Relaxed structures: Fm-3m Pd(111) on P63/mmc InGaO3(0001)

8 cells of Pd(111) on 6 of InGaO3(0001), with [10-1] along [01-10]; the film is strained by +4.4% and +4.4% in the plane and −3.8% along its normal. The learned potential PET-MAD placed the film on the substrate, for up to three pairs of terminations. DFT then relaxed up to 6 Å on each side of the interface, with the rest of the substrate held and the rest of the film rigid, and the same atoms of each slab alone.

The interface (Ga18In18O54Pd48), relaxed in r2SCAN+rVV10:
138
Lattice="-4.9823 -2.8765 0 4.9823 -8.6296 0 0 0 44.8" pbc="T T F"
O 1.264 -8.862 6.704
O -0.396 -5.986 6.704
O -2.057 -3.109 6.704
Ga 0.373 -7.459 7.404
Ga -1.288 -4.582 7.404
Ga -2.949 -1.706 7.404
O 0.043 -7.645 9.186
O -1.617 -4.769 9.186
O -3.278 -1.892 9.186
O 3.28 -7.694 9.268
O 1.619 -4.818 9.268
O -0.042 -1.941 9.268
In 3.279 -5.777 10.224
In 1.618 -2.9 10.224
In -0.042 -0.024 10.224
In 1.691 -8.611 10.38
In 0.03 -5.734 10.38
In -1.631 -2.858 10.38
O 0.01 -9.581 11.311
O -1.651 -6.705 11.311
O -3.312 -3.828 11.311
O 3.31 -9.593 11.387
O 1.65 -6.716 11.387
O -0.011 -3.84 11.387
Ga 0 -9.588 13.305
O 1.661 -8.629 13.305
Ga -1.661 -6.712 13.305
Ga 1.661 -6.712 13.305
O 0 -5.753 13.305
O 3.321 -5.753 13.305
Ga -3.322 -3.835 13.305
Ga 0 -3.835 13.305
O -1.661 -2.876 13.305
O 1.661 -2.876 13.305
Ga -1.661 -0.959 13.305
O 0 0 13.305
O 0 -9.588 15.26
O -1.661 -6.712 15.26
O 1.661 -6.712 15.26
O -3.322 -3.835 15.26
O 0 -3.835 15.26
O -1.661 -0.959 15.26
In 1.661 -8.629 16.312
In 0 -5.753 16.312
In 3.321 -5.753 16.312
In -1.661 -2.876 16.312
In 1.661 -2.876 16.312
In 0 0 16.312
O 0 -7.671 17.363
O 3.322 -7.671 17.363
O -1.661 -4.794 17.363
O 1.661 -4.794 17.363
O -3.321 -1.918 17.363
O 0 -1.918 17.363
O 1.661 -8.629 19.318
Ga 0 -7.671 19.318
Ga 3.322 -7.671 19.318
O 0 -5.753 19.318
O 3.321 -5.753 19.318
Ga -1.661 -4.794 19.318
Ga 1.661 -4.794 19.318
O -1.661 -2.876 19.318
O 1.661 -2.876 19.318
Ga -3.321 -1.918 19.318
Ga 0 -1.918 19.318
O 0 0 19.318
O -0.027 -1.934 21.187
O 1.671 -10.501 21.289
O -0.043 -7.712 21.335
O 3.311 -7.665 21.285
O -1.606 -4.798 21.28
O 1.667 -4.806 21.284
In 1.656 -2.883 22.149
In -0.016 -0.009 22.169
In -1.715 -2.902 22.309
In 1.697 -8.617 22.447
In 3.317 -5.766 22.45
In 0.045 -5.743 22.404
O -3.483 -3.941 23.332
O 1.654 -6.716 23.367
O -1.681 -6.594 23.424
O -0.026 -3.572 23.422
O -1.465 -1.093 23.424
O 0.064 -9.701 23.475
Ga 0.193 -1.862 24.534
Ga -0.192 -9.893 25.325
O -1.578 -8.554 25.327
Ga -1.932 -6.679 25.272
O 1.411 -2.901 25.579
O -0.13 -0.347 25.648
Pd 0.981 -6.694 27.325
Pd -1.443 -5.28 27.262
Pd -3.895 -3.618 27.349
Pd 1.05 -9.475 27.364
Pd -1.488 -8.156 27.377
Pd 3.448 -8.088 27.375
Pd 0.894 -3.84 27.359
Pd -1.454 -2.34 27.363
Pd 0.166 -10.968 29.543
Pd 0.155 -8.09 29.543
Pd -2.3 -6.675 29.49
Pd 2.638 -6.695 29.527
Pd 0.186 -5.204 29.464
Pd -2.317 -3.81 29.451
Pd 0.202 -2.318 29.513
Pd 2.672 -9.57 29.552
Pd -0.646 -6.648 31.648
Pd -3.126 -5.237 31.639
Pd 1.844 -5.228 31.638
Pd -0.651 -3.799 31.629
Pd -0.655 -9.546 31.654
Pd 1.842 -8.122 31.668
Pd -3.135 -2.385 31.662
Pd -0.634 -0.931 31.676
Pd 1.021 -9.559 33.783
Pd -1.47 -8.121 33.783
Pd 3.512 -8.121 33.783
Pd 1.021 -6.682 33.783
Pd -1.47 -5.244 33.783
Pd -3.961 -3.806 33.783
Pd 1.021 -3.806 33.783
Pd -1.47 -2.368 33.783
Pd 0.191 -10.998 35.914
Pd 2.682 -9.56 35.914
Pd 0.191 -8.121 35.914
Pd -2.3 -6.683 35.914
Pd 2.682 -6.683 35.914
Pd 0.191 -5.245 35.914
Pd -2.3 -3.807 35.914
Pd 0.191 -2.368 35.914
Pd -0.638 -9.558 38.071
Pd 1.853 -8.119 38.071
Pd -0.638 -6.681 38.071
Pd -3.13 -5.243 38.071
Pd 1.853 -5.243 38.071
Pd -0.638 -3.805 38.071
Pd -3.13 -2.366 38.071
Pd -0.638 -0.928 38.071

The strained slab of Fm-3m Pd(111) alone (Pd48), relaxed in r2SCAN+rVV10:
48
Lattice="-4.9823 -2.8765 0 4.9823 -8.6296 0 0 0 24" pbc="T T F"
Pd 1.01 -9.563 6.645
Pd -1.481 -8.123 6.646
Pd 3.499 -8.123 6.645
Pd 1.008 -6.684 6.645
Pd -1.484 -5.249 6.644
Pd -3.976 -3.812 6.646
Pd 1.006 -3.81 6.644
Pd -1.484 -2.372 6.645
Pd 0.175 -11.004 8.802
Pd 2.666 -9.567 8.802
Pd 0.176 -8.128 8.802
Pd -2.318 -6.689 8.802
Pd 2.667 -6.689 8.802
Pd 0.174 -5.251 8.802
Pd -2.317 -3.815 8.802
Pd 0.172 -2.376 8.803
Pd -0.655 -9.57 10.932
Pd 1.836 -8.132 10.932
Pd -0.656 -6.694 10.932
Pd -3.147 -5.257 10.932
Pd 1.836 -5.256 10.933
Pd -0.657 -3.817 10.933
Pd -3.148 -2.38 10.932
Pd -0.656 -0.94 10.932
Pd 1.007 -9.573 13.068
Pd -1.485 -8.135 13.068
Pd 3.498 -8.135 13.068
Pd 1.007 -6.697 13.068
Pd -1.485 -5.259 13.068
Pd -3.976 -3.82 13.068
Pd 1.007 -3.82 13.068
Pd -1.484 -2.382 13.068
Pd 0.177 -11.012 15.199
Pd 2.668 -9.574 15.199
Pd 0.177 -8.136 15.199
Pd -2.315 -6.698 15.199
Pd 2.668 -6.698 15.199
Pd 0.177 -5.259 15.199
Pd -2.315 -3.821 15.199
Pd 0.177 -2.383 15.199
Pd -0.653 -9.572 17.356
Pd 1.838 -8.134 17.356
Pd -0.653 -6.696 17.356
Pd -3.144 -5.258 17.356
Pd 1.838 -5.258 17.356
Pd -0.653 -3.819 17.356
Pd -3.144 -2.381 17.356
Pd -0.653 -0.943 17.356
